Relaxed structures: Zr3Y on amorphous ZrO2

The learned potential PET-MAD made the oxide and the electrode by melting and quenching. DFT then relaxed the atoms toward forces of 0.1 eV/Å.

A periodic stack of oxide and electrode (O84Y12Zr77), relaxed in r2SCAN:
173
Lattice="10.5 0 0 0 10.5 0 0 0 25.4935" pbc="T T T"
O 8.726 1.043 0.032
Zr 3.445 2.566 0.15
Zr 4.184 9.498 0.109
Zr 1.183 6.267 0.49
O 3.264 7.534 0.512
Zr 9.48 9.525 0.869
Zr 10.133 2.542 1.007
O 8.144 7.758 1.041
O 3.403 0.565 1.235
Zr 6.867 1.25 1.223
O 0.547 4.468 1.201
O 0.351 0.578 1.342
O 5.261 2.916 1.295
O 0.331 7.943 1.387
O 8.047 3.014 1.589
O 5.171 8.814 1.847
Zr 6.786 4.617 1.914
O 5.121 5.993 1.886
O 7.819 10.052 1.959
O 2.64 2.852 2.1
O 2.186 6.175 2.394
Zr 6.971 8.162 2.62
Zr 1.941 0.383 2.689
O 2.598 8.997 2.668
Zr 3.913 7.432 2.939
O 7.659 6.117 2.956
O 5.971 1.176 3.111
O 10.479 2.696 3.067
Zr 1.383 4.319 3.19
Zr 4.388 2.642 3.329
Zr 0.971 7.767 3.461
O 10.481 5.911 3.627
O 5.937 4.034 3.683
O 0.389 9.77 3.668
O 8.586 0.94 4.249
O 3.007 1.206 4.22
O 3.194 4.183 4.213
O 5.53 7.613 4.19
O 8.259 8.368 4.176
Zr 8.816 6.359 4.657
O 2.575 7.409 4.67
O 8.422 4.362 4.833
Zr 6.725 0.88 5.023
Zr 9.58 2.661 4.989
O 0.837 3.827 5.207
Zr 9.579 9.823 5.269
O 5.136 2.298 5.371
O 10.457 7.832 5.399
O 5.233 10.043 5.488
Zr 6.42 4.191 5.7
O 10.454 1.103 5.959
Zr 3.771 0.789 6.193
O 7.557 2.416 6.184
Zr 2.63 4.159 6.189
O 7.174 6.291 6.153
Zr 5.952 8.216 6.212
O 7.7 9.815 6.31
O 4.613 4.842 6.411
O 2.314 9.942 6.637
Zr 1.775 7.896 6.65
O 4.088 7.906 6.984
O 2.781 2.372 7.179
O 2.05 5.822 7.186
Y 0.943 0.958 7.863
Y 4.303 6.043 8.228
Zr 8.001 6.179 8.211
Y 7.226 2.247 8.398
Y 8.269 9.478 8.483
Zr 3.513 9.319 8.631
Zr 1.067 5.603 9.179
Zr 3.707 2.489 9.293
Zr 9.362 3.809 9.759
Zr 6.277 7.892 10.047
Zr 0.758 8.489 9.984
Zr 5.44 0.133 10.437
Zr 9.938 0.691 10.495
Y 6.317 4.76 10.695
Zr 1.277 3.079 11.167
Zr 3.4 4.916 11.193
Zr 2.422 0.273 11.289
Y 8.856 6.877 11.335
Zr 3.507 7.905 11.279
Zr 7.663 2.237 11.677
Zr 0.984 5.921 12.292
Zr 8.016 9.873 12.407
Zr 4.534 2.244 12.483
Zr 6.31 7.537 13.131
Zr 0.631 8.927 13.249
Zr 10.196 1.554 13.31
Zr 4.868 9.982 13.533
Zr 8.905 4.476 13.56
Zr 2.196 3.508 14.222
Y 5.64 4.702 14.152
Y 3.22 7.196 14.381
Zr 2.329 0.516 14.656
Zr 7.704 2.259 14.801
Zr 8.748 7.381 14.868
Zr 0.37 5.691 15.324
Zr 7.1 9.839 15.448
Zr 4.723 1.969 15.659
Zr 9.958 0.117 15.91
Zr 5.895 7.214 16.23
Zr 10.326 3.198 16.522
Zr 7.734 4.841 17
Y 1.433 8.148 17.112
Y 2.998 4.858 17.261
Zr 4.626 9.814 17.303
Zr 7.669 1.742 17.63
Y 1.943 1.319 17.777
Y 8.494 8.409 18.05
O 1.318 3.558 18.381
O 6.663 3.621 18.557
O 1.975 6.282 18.633
Zr 10.484 5.515 18.689
O 10.464 7.74 18.9
O 8.326 5.679 19.114
O 4.434 5.394 19.156
O 5.132 10.392 19.243
O 3.337 2.093 19.422
Zr 6.391 6.497 19.492
O 7.087 8.386 19.731
O 7.854 1.708 19.773
Zr 4.91 3.422 19.803
O 1.121 0.936 19.888
Zr 3.285 7.112 19.859
Zr 0.458 9.511 19.951
Zr 8.24 3.687 20.12
O 10.271 4.188 20.331
Zr 6.862 10.485 20.328
O 9.027 9.879 20.448
Zr 3.538 0.288 20.502
Zr 1.571 2.939 20.549
O 5.056 7.304 20.856
O 2.41 8.998 20.949
O 6.415 4.525 21.021
O 3.267 3.971 21.083
O 5.359 1.845 21.158
O 2.644 6.458 21.694
O 2.47 1.402 21.95
O 0.06 8.286 21.86
O 5.121 9.955 21.882
O 8.575 3.382 22.229
O 7.449 0.448 22.484
Zr 8.991 9.399 22.477
O 1.137 3.791 22.567
Zr 5.384 8.052 22.667
O 7.428 8.126 22.738
Zr 1.835 8.021 22.849
O 10.124 0.676 22.909
Zr 2.936 4.766 22.945
Zr 6.466 4.412 23.134
O 8.058 5.667 23.097
Zr 5.303 1.262 23.167
O 4.913 5.821 23.255
Zr 9.963 4.83 23.357
Zr 8.587 1.849 23.565
O 4.324 3.174 23.6
O 3.695 8.528 23.635
Zr 1.564 0.892 23.655
O 1.456 6.198 23.856
O 6.721 2.574 24.031
O 1.397 9.503 24.19
O 3.609 0.773 24.283
O 9.125 8.907 24.497
O 9.592 3.374 24.61
Zr 7.925 7.141 24.641
O 5.84 7.821 24.797
O 9.755 6.132 24.933
O 1.47 2.263 25.133
O 5.874 0.261 25.225
O 3.135 4.769 25.228
O 6.646 5.259 25.329
Zr 4.66 6.183 25.421

A periodic stack of oxide and electrode (O84Y12Zr77), relaxed in r2SCAN:
173
Lattice="10.5 0 0 0 10.5 0 0 0 25.4001" pbc="T T T"
Zr 2.38 3.256 0.096
Zr 7.228 5.124 0.07
O 3.422 1.51 0.577
Zr 9.64 9.056 0.69
Zr 9.567 2.992 0.834
O 7.488 3.107 0.808
O 0.793 1.893 0.938
O 0.72 4.424 1.117
O 3.569 6.542 1.278
O 0.482 7.099 1.401
O 8.819 0.535 1.516
O 8.835 5.112 1.641
O 0.925 9.658 1.589
O 6.147 1.132 1.831
O 3.432 3.801 1.763
O 6.053 5.175 1.839
O 8.398 8.047 1.796
Zr 2.439 8.1 1.95
O 3.93 9.587 2.003
Zr 4.278 1.98 2.448
Zr 0.545 0.787 2.697
Zr 0.218 5.608 2.801
Zr 4.187 5.288 2.95
O 9.629 2.34 3.065
O 2.407 1.43 3.199
Zr 7.431 4.627 3.192
Zr 7.722 0.942 3.297
O 2.073 5.98 3.51
Zr 8.178 8.293 3.735
O 6.668 9.678 3.805
O 9.423 9.962 3.783
O 7.057 2.787 3.949
O 4.592 7.289 3.927
O 2.349 8.734 3.902
O 7.712 6.406 4.173
O 10.247 7.126 4.204
O 9.523 4.642 4.253
Zr 4.53 9.379 4.3
O 4.712 1.199 4.351
O 5.777 4.96 4.471
O 0.622 0.927 4.908
Zr 9.941 2.799 5.18
Zr 1.561 7.409 5.204
Zr 2.616 1.542 5.278
Zr 5.301 3.125 5.256
O 8.489 1.239 5.389
O 1.338 3.316 5.699
Zr 5.13 6.457 5.798
O 8.668 8.297 5.848
O 3.308 10.179 5.798
Zr 9.028 6.06 5.884
Zr 9.849 10.084 5.968
O 5.399 8.593 6.117
O 3.075 6.721 6.434
O 8.79 3.901 6.592
O 0.523 5.937 6.632
O 0.831 8.747 6.559
O 3.692 2.638 6.656
Zr 2.705 4.589 6.736
O 7.046 6.306 6.675
Zr 7.787 1.919 7.393
Y 7.287 8.482 7.638
O 8.585 10.336 7.609
Y 3.879 9.229 7.668
Zr 6.775 5.144 8.392
Zr 4.926 2.612 8.484
Y 10.059 4.06 8.463
Y 0.873 7.349 8.511
Zr 9.665 0.475 9.343
Zr 2.159 2.265 9.382
Zr 3.799 5.04 9.92
Zr 5.755 0.064 10.094
Zr 7.623 2.584 10.237
Zr 5.479 7.513 10.266
Zr 8.771 6.582 10.424
Zr 2.696 10.28 10.842
Zr 1.058 5.038 11.026
Zr 6.582 4.883 11.48
Zr 0.001 8.983 11.468
Zr 4.263 2.326 11.686
Zr 2.735 7.501 11.836
Zr 0.351 1.567 11.909
Zr 7.938 0.479 12.236
Zr 9.166 3.756 12.673
Zr 7.148 7.903 12.863
Zr 4.642 9.655 13.067
Zr 4.626 5.581 13.169
Y 10.214 6.532 13.519
Y 1.857 3.769 13.82
Zr 6.286 2.869 13.893
Zr 1.686 10.012 13.919
Zr 9.376 9.36 14.312
Zr 7.422 5.323 14.736
Zr 9.863 1.692 14.851
Zr 3.721 1.538 14.952
Zr 2.315 6.983 15.207
Y 6.689 10.48 15.277
Zr 5.303 7.418 15.353
Zr 3.588 9.498 16.387
Zr 8.355 7.582 16.535
Y 10.484 4.842 16.616
Y 4.417 4.388 16.666
Zr 7.63 3.061 16.757
Zr 0.802 8.902 16.991
Y 1.662 1.807 17.74
Y 8.749 0.16 17.803
Zr 5.433 1.229 17.811
O 5.958 3.456 18.149
O 4.366 9.866 18.309
O 0.9 3.844 18.355
O 7.832 7.784 18.56
O 3.589 4.742 18.749
Zr 2.096 6.172 18.8
O 8.481 3.608 18.989
Y 7.02 5.438 19.031
O 1.098 8.199 19.041
Zr 6.038 8.82 18.975
O 6.836 0.204 19.296
Zr 9.644 7.743 19.55
Zr 2.749 9.44 19.627
Zr 4.222 3.07 19.778
O 9.36 9.858 19.79
O 2.681 1.258 19.866
O 5.813 7.003 19.902
Zr 7.092 2.278 19.97
Zr 10.198 4.275 19.997
O 3.263 7.439 19.982
O 8.842 6.007 20.389
O 5.988 4.002 20.677
O 1.432 5.35 20.685
O 4.755 9.359 20.851
O 0.527 2.632 21.057
O 5.327 1.735 21.355
O 8.341 1.621 21.546
Zr 4.665 7.275 21.523
O 1.835 9.711 21.461
O 3.258 3.22 21.712
O 9.715 8.183 21.722
Zr 8.947 10.229 21.687
Zr 1.955 1.361 21.832
O 9.023 4.059 21.812
O 6.894 7.044 22.347
O 7.121 9.682 22.433
Zr 5.295 0.103 22.485
Zr 2.229 4.881 22.494
Zr 8.515 5.857 22.515
O 4.321 5.49 22.606
O 0.068 0.563 22.659
O 2.608 7.106 22.664
Zr 0.98 8.241 22.713
Zr 5.31 3.448 22.828
Zr 9.789 2.599 22.937
O 0.188 6.087 22.951
O 3.427 0.471 23.339
O 4.81 8.307 23.347
O 1.317 3.039 23.521
O 6.941 4.544 23.547
O 6.136 1.776 23.796
Zr 6.842 8.205 24.037
O 4.015 3.653 24.348
O 9.485 4.287 24.534
O 0.201 8.21 24.524
O 8.985 1.773 24.591
O 2.112 5.428 24.603
Zr 3.827 6.738 24.607
O 8.444 6.684 24.555
O 8.225 9.619 24.774
O 5.741 9.994 24.863
Zr 0.107 5.976 25.015
O 5.834 6.664 25.058
O 2.802 8.46 25.206
Zr 3.828 10.193 25.321
Zr 7.198 1.023 25.37

A periodic stack of oxide and electrode (O84Y12Zr77), relaxed in r2SCAN:
173
Lattice="10.5 0 0 0 10.5 0 0 0 25.1362" pbc="T T T"
Zr 3.779 4.03 0.105
Zr 7.481 2.162 0.217
O 9.268 3.415 0.291
O 1.416 8.273 0.295
O 9.252 8.627 0.674
O 8.503 0.467 0.764
O 0.641 0.943 0.813
O 5.886 0.294 1.04
O 7.64 5.954 1.175
O 3.386 5.612 1.289
Zr 5.433 6.63 1.388
O 3.236 10.43 1.355
O 10.38 5.962 1.459
O 1.156 3.456 1.718
O 4.212 8.197 1.659
O 6.797 8.363 1.792
O 7.164 3.148 1.94
Zr 2.289 1.682 2.17
Zr 8.862 7.343 2.236
Zr 2.031 8.707 2.201
Zr 9.819 0.083 2.336
O 3.804 3.274 2.263
Zr 9.488 4.096 2.291
Zr 5.127 9.716 2.728
Zr 2.208 4.895 2.928
O 9.716 2.198 3.076
Zr 5.641 2.55 3.137
O 10.487 8.586 3.06
O 1.418 0.064 3.174
O 2.168 6.888 3.233
O 5.549 6.051 3.252
O 6.59 0.762 3.461
O 4.085 0.973 3.529
O 8.493 5.433 3.493
O 0.332 4.53 3.989
O 3.396 8.963 3.999
O 1.94 2.297 4.335
O 8.477 7.677 4.412
O 9.107 0.214 4.462
O 6.03 8.936 4.524
O 6.143 3.409 4.734
Zr 6.474 6.902 4.739
O 2.987 4.982 4.802
Zr 2.702 0.163 4.972
Zr 10.424 2.122 5.028
Zr 7.21 0.004 5.199
Zr 9.573 5.687 5.247
Zr 2.891 7.193 5.195
Zr 9.986 8.9 5.351
O 0.773 7.093 5.475
O 0.758 0.213 5.781
O 4.789 6.785 5.949
O 9.145 3.603 5.977
Zr 2.879 3.448 6.183
O 7.563 5.847 6.154
O 3.401 1.333 6.506
O 6.78 1.352 6.628
Zr 7.041 3.729 6.553
O 2.704 9.007 6.555
O 8.228 9.341 6.632
O 1.073 2.696 6.732
O 4.806 3.707 6.968
Zr 0.706 7.421 7.608
Zr 4.755 5.662 7.749
Zr 8.168 7.446 7.664
Zr 1.497 0.537 7.831
Y 4.93 1.75 8.103
Y 10.31 3.614 8.23
Y 8.256 0.53 8.31
Zr 3.554 8.56 8.552
Zr 2.156 5.942 9.575
Y 7.228 3.846 10.017
Zr 6.365 7.235 10.035
Zr 9.522 6.266 10.074
Zr 1.128 8.743 10.326
Zr 3.075 0.397 10.494
Zr 2.381 3.233 10.461
Zr 5.848 9.992 10.588
Zr 0.126 1.183 10.769
Zr 8.719 9.046 10.876
Zr 4.578 5.286 11.19
Zr 7.533 1.253 11.722
Zr 10.134 4.079 11.776
Zr 4.002 8.015 11.998
Zr 7.427 5.722 12.578
Zr 2.097 5.805 12.93
Zr 9.976 7.386 12.989
Y 5.018 3.054 13.137
Zr 6.857 8.638 13.341
Y 1.772 9.763 13.349
Zr 4.709 0.195 13.404
Zr 9.457 0.279 13.584
Y 1.649 2.527 13.832
Zr 8.328 3.248 13.946
Zr 4.979 5.944 14.481
Zr 10.286 5.07 14.762
Zr 6.949 1.23 15.071
Zr 4.017 8.756 15.462
Zr 7.749 6.514 15.654
Zr 1.464 7.338 15.761
Y 9.389 9.02 16.399
Zr 4.363 1.461 16.503
Zr 6.495 9.314 16.486
Zr 1.729 10.361 16.5
Y 9.802 2.051 16.648
Zr 6.597 3.8 16.625
Y 2.752 4.438 16.59
O 1.237 6.178 17.703
Y 5.205 6.635 17.776
Zr 9.743 6.321 18.315
O 3.644 4.956 18.548
O 1.864 10.109 18.547
O 9.586 8.386 18.634
O 4.634 1.34 18.656
O 9.49 1.714 18.803
O 6.643 3.443 18.758
Zr 3.922 9.703 18.769
Y 7.085 1.116 19.042
O 3.716 7.705 19.097
O 9.345 4.462 19.155
Zr 10.392 10.275 19.17
Zr 4.547 3.281 19.344
Zr 2.325 6.33 19.531
Zr 7.528 8.36 19.526
O 6.168 6.468 19.827
O 5.829 9.727 19.792
Zr 10.397 3.04 20.238
Zr 7.587 4.853 20.211
O 8.76 6.73 20.476
O 1.351 7.84 20.543
O 8.58 10.194 20.494
O 1.159 4.712 20.557
O 0.675 1.099 20.657
O 3.24 2.752 20.824
O 3.333 10.067 20.943
O 5.779 4.051 21.084
O 3.58 5.698 21.085
O 6.463 1.308 21.3
O 8.756 2.901 21.285
O 6.761 8.302 21.641
Zr 5.38 6.488 21.671
Zr 2.355 1.206 21.815
Zr 5.241 9.837 21.854
Zr 8.435 0.902 22.208
O 4.196 8.048 22.21
Zr 2.111 8.365 22.244
Zr 2.306 4.588 22.307
O 7.227 5.761 22.297
Zr 8.611 7.535 22.51
O 1.256 2.798 22.645
Zr 5.665 2.717 22.681
O 4.28 1.093 22.83
O 2.119 6.509 23.126
O 4.035 3.968 23.172
O 0.144 8.109 23.165
O 1.802 10.208 23.245
O 8.623 9.547 23.318
O 9.88 1.292 23.623
O 6.997 0.933 23.705
O 7.273 3.463 23.7
O 9.465 5.937 23.715
O 5.348 9.501 24.007
O 7.287 7.479 24.165
Zr 7.59 5.365 24.414
O 1.635 4.543 24.462
Zr 10.493 9.846 24.527
Zr 0.628 2.645 24.702
Zr 0.687 6.505 24.664
Zr 4.329 0.585 24.887
O 5.487 5.329 24.925
O 5.286 2.477 24.977
Zr 7.217 9.4 25.017
O 2.733 2.145 25.123

A periodic stack of oxide and electrode (O84Y12Zr77), relaxed in r2SCAN:
173
Lattice="10.5 0 0 0 10.5 0 0 0 24.8416" pbc="T T T"
Zr 10.491 7.38 0.024
Zr 3.376 9.428 0.103
O 7.937 0.292 0.221
O 5.87 4.015 0.177
Zr 7.733 5.405 0.322
O 2.386 5.728 0.305
Zr 6.827 2.074 0.485
O 8.491 3.285 0.462
Zr 4.491 5.688 0.615
O 8.459 7.363 1.039
O 10.353 1.476 1.179
O 0.533 3.902 1.422
O 10.261 9.293 1.406
O 4.026 7.634 1.483
O 2.59 10.188 1.722
O 5.299 1.561 1.793
O 6.437 9.274 1.872
O 6.098 5.926 1.958
O 0.536 6.868 2.025
O 3.599 4.386 2.181
O 8.516 4.933 2.323
Zr 1.674 5.234 2.403
O 7.718 1.908 2.493
Zr 0.898 0.278 2.552
Zr 9.443 3.061 2.61
Zr 5.517 7.77 2.811
Zr 9.393 7.999 2.964
Zr 4.171 2.587 3.119
Zr 6.819 0.278 3.285
O 2.305 1.78 3.318
O 8.588 9.78 3.56
O 7.577 7.34 3.655
Zr 7.141 5.243 3.753
O 10.276 1.551 3.909
O 5.638 3.858 4.05
O 0.465 4.196 3.95
O 0.541 9.356 4.014
O 2.575 6.138 4.23
O 5.236 1.312 4.449
O 5.423 6.485 4.444
O 5.664 9.173 4.433
O 8.347 3.623 4.58
O 10.148 6.974 4.731
Zr 1.641 7.86 4.99
Zr 1.345 2.548 5.06
O 7.582 0.796 5.231
O 3.26 3.306 5.183
Zr 4.148 5.177 5.345
Zr 9.466 10.437 5.446
Zr 6.739 2.601 5.591
Zr 9.766 5.125 5.607
O 3.005 9.22 5.728
O 7.729 5.801 5.754
Zr 6.689 7.691 5.77
Zr 4.725 10.376 5.937
O 0.517 1.126 6.306
O 8.385 8.779 6.355
O 0.641 3.835 6.614
O 5.571 4.02 6.626
O 5.651 1.364 7.199
O 3.261 5.335 7.184
Zr 10.191 7.823 7.167
O 5.637 9.037 7.306
Zr 1.744 10.163 7.257
Y 3.898 2.957 7.692
Y 7.071 5.07 7.908
Zr 1.399 5.349 8.114
Y 4.292 7.216 8.062
Zr 10.442 2.425 8.173
Zr 7.572 8.69 8.56
Zr 7.534 1.715 8.749
Y 4.973 10.496 9.059
Zr 9.494 6.47 9.604
Zr 9.92 10.134 9.592
Zr 1.607 8.031 9.791
Zr 2.103 0.745 10.086
Zr 8.804 3.755 10.669
Zr 1.843 3.408 10.782
Y 5.439 3.079 10.855
Zr 6.844 6.59 10.87
Zr 3.699 5.763 10.973
Zr 7.296 0.076 11.38
Y 4.714 8.71 11.936
Zr 9.973 1.378 11.951
Zr 0.886 5.879 11.994
Zr 9.196 8.274 12.086
Zr 1.531 9.215 12.371
Zr 5.78 5.038 13.275
Zr 8.545 5.308 13.311
Y 4.761 1.228 13.537
Zr 1.871 1.525 13.595
Zr 7.509 2.527 13.684
Zr 3.118 4.062 13.873
Zr 3.405 6.745 14.211
Zr 7.047 7.574 14.188
Zr 10.494 3.605 14.289
Zr 10.293 10.091 14.525
Zr 0.188 6.963 14.632
Zr 7.296 10.277 14.653
Zr 2.997 9.481 14.924
Zr 1.74 4.744 16.648
Y 5.107 5.085 16.666
Zr 5.534 8.609 16.729
Y 9.095 1.671 16.823
Zr 9.112 5.321 16.827
Y 1.874 1.449 16.878
Zr 8.955 8.625 16.871
Y 5.391 1.421 17.023
Y 1.908 7.952 17.312
O 7.156 5.154 17.61
O 5.187 6.913 18.039
O 7.345 1.646 18.218
O 5.306 3.385 18.216
O 0.343 5.471 18.21
O 3.517 1.396 18.274
O 3.169 5.167 18.311
O 0.224 1.535 18.435
O 0.055 8.388 18.356
O 5.356 9.984 18.405
Zr 7.303 3.589 18.967
Zr 7.074 6.801 18.951
Zr 7.362 10.157 18.962
Zr 0.195 3.589 19.216
O 2.997 8.161 19.206
Zr 3.505 3.184 19.347
Zr 0.247 10.178 19.358
Zr 3.562 10.18 19.492
Zr 10.044 6.814 19.741
O 8.193 8.384 19.729
Zr 3.934 6.379 19.759
O 8.978 2.933 20.179
O 9.007 0.2 20.298
O 1.753 2.85 20.454
O 0.037 5.079 20.744
O 5.746 6.786 20.713
O 1.801 0.003 20.821
O 3.99 1.392 20.802
O 6.577 0.472 20.935
O 4.187 4.471 20.872
O 0.198 8.599 21.005
O 6.823 3.517 21.062
O 2.879 6.872 21.43
O 4.288 9.185 21.454
Zr 8.151 1.684 21.617
Zr 8.6 4.823 21.617
O 8.809 6.831 21.569
Zr 8.727 8.911 21.733
Zr 2.275 1.898 22.227
Zr 2.05 8.781 22.162
Zr 5.081 0.513 22.407
Zr 5.203 7.554 22.542
Zr 5.513 3.875 22.613
O 6.832 8.793 22.642
O 9.107 0.276 22.703
O 9.212 3.161 22.735
Zr 2.312 5.671 23.047
O 0.907 7.031 23.049
O 3.036 0.073 23.15
O 4.095 2.435 23.061
O 1.588 3.815 23.121
O 7.19 5.096 23.118
O 6.592 1.928 23.202
O 4.408 5.505 23.333
O 0.744 1.498 23.595
O 3.428 7.858 23.626
O 9.143 8.609 23.847
O 1.237 9.204 24.166
Zr 10.461 3.297 24.338
O 5.268 9.948 24.31
O 9.684 5.486 24.401
Zr 10.047 0.037 24.497
O 6.08 7.079 24.514
Zr 7.2 8.877 24.769

A periodic stack of oxide and electrode (O84Y12Zr77), relaxed in r2SCAN:
173
Lattice="10.5 0 0 0 10.5 0 0 0 24.7733" pbc="T T T"
Zr 2.1 2.235 0.144
Zr 9.772 0.208 0.326
Zr 2.068 8.023 0.307
O 0.466 9.079 0.465
Zr 7.607 2.821 0.555
Zr 9.879 5.51 0.716
O 3.404 3.838 0.862
O 3.417 1.037 1.194
O 0.861 3.84 1.177
O 1.115 6.432 1.207
O 5.795 9.603 1.177
O 3.82 6.397 1.265
O 0.823 1.24 1.563
O 6.083 1.706 1.572
O 6.083 4.332 1.623
O 6.434 7.133 1.579
O 8.435 9.225 1.579
O 3.08 8.989 1.712
O 8.822 4.076 1.844
O 8.667 1.341 1.855
Zr 2.405 5.062 2.18
O 9.096 6.607 2.18
Zr 4.694 7.865 2.496
Zr 7.077 10.49 2.551
Zr 2.379 0.248 2.844
Zr 10.367 2.689 2.782
Zr 7.307 5.783 2.937
Zr 5.435 3.082 3.187
Zr 9.516 8.319 3.261
O 0.772 9.385 3.415
O 3.806 4.39 3.62
O 1.031 4.224 3.714
O 3.054 6.981 3.729
O 3.889 1.758 3.815
O 5.702 9.305 3.821
O 5.608 6.661 3.899
O 6.378 1.385 4.082
O 1.369 1.645 4.051
O 6.85 4.174 4.124
O 8.322 9.821 4.17
O 0.226 6.999 4.407
O 8.098 7.15 4.359
O 3.166 9.75 4.447
O 9.441 2.156 4.55
Zr 1.797 8.177 4.976
Zr 2.71 3.179 5.141
Zr 4.728 0.356 5.229
Zr 4.175 5.91 5.295
Zr 6.749 8.266 5.362
Zr 7.872 1.303 5.469
Zr 0.167 5.274 5.61
Zr 0.501 1.134 5.929
O 2.307 5.213 5.854
O 4.726 3.859 5.95
O 6.657 10.214 6.159
O 3.066 1.442 6.333
O 0.89 3.137 6.306
O 5.943 6.58 6.328
O 1.05 9.692 6.316
O 3.283 7.642 6.411
O 8.859 5.149 6.534
O 9.237 0.6 6.833
O 7.182 2.629 6.792
Zr 6.839 4.72 6.837
Zr 4.795 2.394 7.638
Zr 2.085 6.384 7.803
Y 2.784 10.118 7.826
Y 9.999 9.205 7.995
Zr 4.962 7.508 8.054
Zr 6.122 10.125 8.203
Zr 1.382 3.255 8.387
Y 8.492 2.008 8.619
Y 9.492 5.854 8.599
Zr 4.082 4.779 9.239
Zr 6.737 4.568 9.963
Zr 0.695 0.854 10.168
Zr 7.136 7.8 10.254
Zr 3.245 2.033 10.52
Zr 1.693 8.2 10.503
Zr 4.358 9.559 10.717
Zr 1.701 5.079 10.849
Zr 9.756 3.727 10.924
Zr 6.149 1.592 11.038
Zr 8.994 9.882 11.242
Zr 4.825 6.814 11.686
Zr 9.707 6.921 11.856
Zr 4.388 3.997 12.341
Zr 7.284 4.953 12.705
Zr 8.766 2.003 12.851
Zr 6.524 9.815 12.88
Zr 1.118 10.109 12.888
Zr 1.292 2.721 13.015
Zr 3.889 0.777 13.292
Zr 2.179 6.303 13.38
Zr 10.079 5.051 14.173
Y 7.462 7.455 14.439
Zr 3.623 8.652 14.406
Y 6.289 2.426 14.522
Zr 4.748 5.71 14.599
Zr 0.215 8.01 14.674
Zr 9.06 10.377 15.052
Zr 2.721 3.304 15.331
Zr 1.837 0.354 15.886
Zr 10.189 2.596 15.874
Zr 7.814 4.714 16.103
Y 5.533 10.405 16.538
Y 1.715 6.188 16.841
Y 5.189 7.141 17.412
Y 8.866 7.727 17.473
Y 4.9 3.462 17.626
O 6.054 1.459 18.026
O 1.682 0.541 18.075
Zr 7.902 2.477 18.051
Zr 1.991 2.624 18.226
O 8.563 4.702 18.222
O 10.278 2.675 18.362
O 3.063 7.39 18.364
O 0.076 6.726 18.577
O 5.141 9.242 18.644
Zr 2.943 9.46 18.705
O 1.857 4.784 18.799
O 7.074 7.098 18.756
Y 10.153 0.349 18.92
O 4.997 5.307 18.973
Zr 10.318 4.709 19.308
O 3.711 2.502 19.46
Zr 7.012 5.137 19.535
Zr 5.137 0.793 19.786
Zr 3.263 5.965 19.817
O 8.822 8.945 19.77
O 6.96 3.126 19.94
O 1.127 9.343 19.935
Zr 6.502 8.482 20.135
Zr 10.397 7.738 20.428
O 9.12 6.001 20.674
O 3.485 10.178 20.672
O 4.681 7.469 20.826
O 6.758 10.426 20.794
O 1.628 6.724 21.021
O 0.453 4.044 21.1
O 9.539 0.948 21.167
O 1.595 1.602 21.211
O 3.173 4.637 21.337
O 5.149 1.919 21.505
O 6.556 5.245 21.546
Zr 3.31 2.658 21.739
Zr 8.459 9.819 21.855
Zr 1.635 10.198 21.908
O 7.522 7.881 22.043
O 8.57 3.595 22.119
O 10.403 8.933 22.13
Zr 6.534 3.241 22.185
Zr 10.271 2.477 22.335
Zr 1.59 5.314 22.52
Zr 8.22 5.814 22.62
Zr 4.324 7.918 22.729
O 1.706 3.362 23.22
O 4.729 3.867 23.198
O 2.671 9.036 23.296
O 10.269 5.448 23.432
O 3.439 1.384 23.473
O 5.445 9.45 23.47
O 0.74 0.819 23.596
O 2.899 6.504 23.582
O 6.535 1.806 23.825
O 5.626 6.865 23.859
O 8.259 9.935 23.883
O 7.17 4.46 24.055
O 9.299 2.222 24.29
O 8.454 6.828 24.42
Zr 5.028 0.663 24.592
Zr 5.011 5.069 24.746
Zr 7.059 8.299 24.669
